Relaxed structures: Fm-3m Mg2Sn(110) on P42/mnm SnO2(110)

2 cells of Mg2Sn(110) on 3 of SnO2(110), with [001] along [1-10]; the film is strained by +0.9% and −0.2% in the plane and +0.0% along its normal. The learned potential PET-MAD placed the film on the substrate, for up to three pairs of terminations. DFT then relaxed up to 6 Å on each side of the interface, with the rest of the substrate held and the rest of the film rigid, and the same atoms of each slab alone.

The interface (40 Mg, 72 O and 56 Sn atoms), relaxed in r2SCAN+rVV10:
168
Lattice="0 6.7203 0 -9.6145 0 0 0 0 56" pbc="T T F"
O -6.411 0 6.846
O -3.206 0 6.846
O -0.001 0 6.846
O -8.012 2.111 8.019
O -4.807 2.111 8.019
O -1.602 2.111 8.019
O -8.013 4.6 8.016
O -4.808 4.6 8.016
O -1.603 4.6 8.016
Sn -8.012 6.716 8.011
Sn -4.808 6.716 8.011
Sn -1.603 6.716 8.011
Sn -6.411 3.356 8.281
Sn -3.206 3.356 8.281
Sn -0.001 3.356 8.281
O -9.613 6.716 9.459
O -6.408 6.716 9.459
O -3.203 6.716 9.459
O -6.41 3.359 10.274
O -3.205 3.359 10.274
O -0.001 3.359 10.274
Sn -6.41 6.718 11.505
Sn -3.205 6.718 11.505
Sn 0 6.718 11.505
O -8.012 1.313 11.552
O -4.807 1.313 11.552
O -1.602 1.313 11.552
Sn -8.012 3.358 11.594
Sn -4.808 3.358 11.594
Sn -1.603 3.358 11.594
O -8.012 5.403 11.553
O -4.807 5.403 11.553
O -1.603 5.403 11.553
O -6.41 3.36 12.851
O -3.205 3.36 12.851
O 0 3.36 12.851
O -6.41 0 13.599
O -3.205 0 13.599
O 0 0 13.599
Sn -8.012 0 14.905
Sn -4.807 0 14.905
Sn -1.602 0 14.905
O -8.012 2.054 14.905
O -4.807 2.054 14.905
O -1.602 2.054 14.905
Sn -6.41 3.36 14.905
Sn -3.205 3.36 14.905
Sn 0 3.36 14.905
O -8.012 4.666 14.905
O -4.807 4.666 14.905
O -1.602 4.666 14.905
O -6.41 0 16.211
O -3.205 0 16.211
O 0 0 16.211
O -6.41 3.36 16.959
O -3.205 3.36 16.959
O 0 3.36 16.959
Sn -6.41 0 18.265
Sn -3.205 0 18.265
Sn 0 0 18.265
O -8.012 1.306 18.265
O -4.807 1.306 18.265
O -1.602 1.306 18.265
Sn -8.012 3.36 18.265
Sn -4.807 3.36 18.265
Sn -1.602 3.36 18.265
O -8.012 5.414 18.265
O -4.807 5.414 18.265
O -1.602 5.414 18.265
O -6.41 3.36 19.571
O -3.205 3.36 19.571
O 0 3.36 19.571
O -6.41 0 20.319
O -3.205 0 20.319
O 0 0 20.319
Sn -8.02 0 21.634
Sn -4.806 0.002 21.619
Sn -1.595 0.001 21.629
O -4.802 2.052 21.617
O -1.6 2.05 21.616
Sn -6.393 3.364 21.588
Sn -3.202 3.359 21.635
Sn -0.007 3.357 21.566
O -4.797 4.671 21.62
O -1.597 4.671 21.639
O -8.01 2.057 21.656
O -8.017 4.663 21.657
O -3.184 0.018 22.93
O -6.433 6.712 22.945
O -9.612 0.014 23.029
O -0.025 3.324 23.598
O -6.364 3.363 23.627
O -3.173 3.345 23.706
O -4.821 1.366 24.792
Sn -8.001 3.317 24.752
O -4.783 5.338 24.774
Sn -3.259 0.018 24.961
Sn -4.802 3.354 25.033
Sn -1.543 3.383 24.957
Sn -6.351 6.67 24.988
Sn -0.023 0.006 25.119
O -1.668 1.359 25.146
O -7.965 5.37 25.135
O -1.673 5.405 25.076
O -7.938 1.304 25.174
O -9.447 3.43 26.239
O -6.562 3.344 26.319
O -3.101 3.38 26.415
Mg -8.008 4.677 27.239
Mg -7.417 1.763 27.351
Mg -2.598 1.771 27.571
Mg -2.619 4.957 27.624
Sn -4.994 6.691 27.659
Sn -0.243 0.042 27.925
Sn -7.388 3.367 29.948
Mg -5.022 1.721 29.977
Mg -5.027 4.986 29.983
Mg -0.16 1.795 30.062
Sn -2.613 3.353 30.052
Mg -0.179 4.958 30.058
Sn -5.007 0 32.368
Sn -0.199 0 32.368
Mg -7.41 1.68 32.368
Mg -2.603 1.68 32.368
Mg -7.41 5.04 32.368
Mg -2.603 5.04 32.368
Mg -5.007 1.68 34.75
Mg -0.199 1.68 34.75
Sn -7.41 3.36 34.75
Sn -2.603 3.36 34.75
Mg -5.007 5.04 34.75
Mg -0.199 5.04 34.75
Sn -5.007 0 37.132
Sn -0.199 0 37.132
Mg -7.41 1.68 37.132
Mg -2.603 1.68 37.132
Mg -7.41 5.04 37.132
Mg -2.603 5.04 37.132
Mg -5.007 1.68 39.514
Mg -0.199 1.68 39.514
Sn -7.41 3.36 39.514
Sn -2.603 3.36 39.514
Mg -5.007 5.04 39.514
Mg -0.199 5.04 39.514
Sn -5.007 0 41.897
Sn -0.199 0 41.897
Mg -7.41 1.68 41.897
Mg -2.603 1.68 41.897
Mg -7.41 5.04 41.897
Mg -2.603 5.04 41.897
Mg -5.007 1.68 44.279
Mg -0.199 1.68 44.279
Sn -7.41 3.36 44.279
Sn -2.603 3.36 44.279
Mg -5.007 5.04 44.279
Mg -0.199 5.04 44.279
Sn -5.008 0 46.672
Sn -0.201 0 46.672
Mg -7.41 1.724 46.7
Mg -2.602 1.724 46.7
Mg -7.408 4.995 46.703
Mg -2.6 4.995 46.703
Mg -5.004 1.826 48.878
Mg -0.197 1.826 48.878
Mg -5.004 4.891 48.877
Mg -0.197 4.891 48.877
Sn -7.408 3.362 49.165
Sn -2.601 3.362 49.165

The strained slab of Fm-3m Mg2Sn(110) alone (40 Mg and 20 Sn atoms), relaxed in r2SCAN+rVV10:
60
Lattice="0 6.7203 0 -9.6145 0 0 0 0 35.84" pbc="T T F"
Sn -4.979 6.718 7.059
Sn -0.172 6.719 7.059
Mg -7.383 1.52 7.346
Mg -2.575 1.521 7.345
Mg -7.383 5.195 7.344
Mg -2.575 5.196 7.345
Mg -4.979 1.635 9.54
Mg -0.172 1.635 9.54
Sn -7.383 3.359 9.541
Sn -2.576 3.359 9.541
Mg -4.98 5.083 9.54
Mg -0.172 5.083 9.54
Mg -7.383 1.679 11.964
Mg -2.576 1.679 11.964
Mg -7.383 5.039 11.964
Mg -2.576 5.039 11.964
Sn -4.98 6.719 11.964
Sn -0.172 6.719 11.964
Mg -4.98 1.679 14.346
Mg -0.172 1.679 14.346
Sn -7.383 3.359 14.346
Sn -2.576 3.359 14.346
Mg -4.98 5.039 14.346
Mg -0.172 5.039 14.346
Mg -7.383 1.679 16.728
Mg -2.576 1.679 16.728
Mg -7.383 5.039 16.728
Mg -2.576 5.039 16.728
Sn -4.98 6.719 16.728
Sn -0.172 6.719 16.728
Mg -4.98 1.679 19.11
Mg -0.172 1.679 19.11
Sn -7.383 3.359 19.11
Sn -2.576 3.359 19.11
Mg -4.98 5.039 19.11
Mg -0.172 5.039 19.11
Mg -7.383 1.679 21.492
Mg -2.576 1.679 21.492
Mg -7.383 5.039 21.492
Mg -2.576 5.039 21.492
Sn -4.98 6.719 21.492
Sn -0.172 6.719 21.492
Mg -4.98 1.679 23.874
Mg -0.172 1.679 23.874
Sn -7.383 3.359 23.874
Sn -2.576 3.359 23.874
Mg -4.98 5.039 23.874
Mg -0.172 5.039 23.874
Mg -7.383 1.722 26.296
Mg -2.576 1.722 26.296
Mg -7.381 4.994 26.299
Mg -2.574 4.994 26.299
Sn -4.981 6.719 26.268
Sn -0.174 6.719 26.268
Mg -4.977 1.824 28.474
Mg -0.17 1.824 28.474
Mg -4.977 4.889 28.473
Mg -0.17 4.889 28.473
Sn -7.381 3.36 28.761
Sn -2.574 3.36 28.761
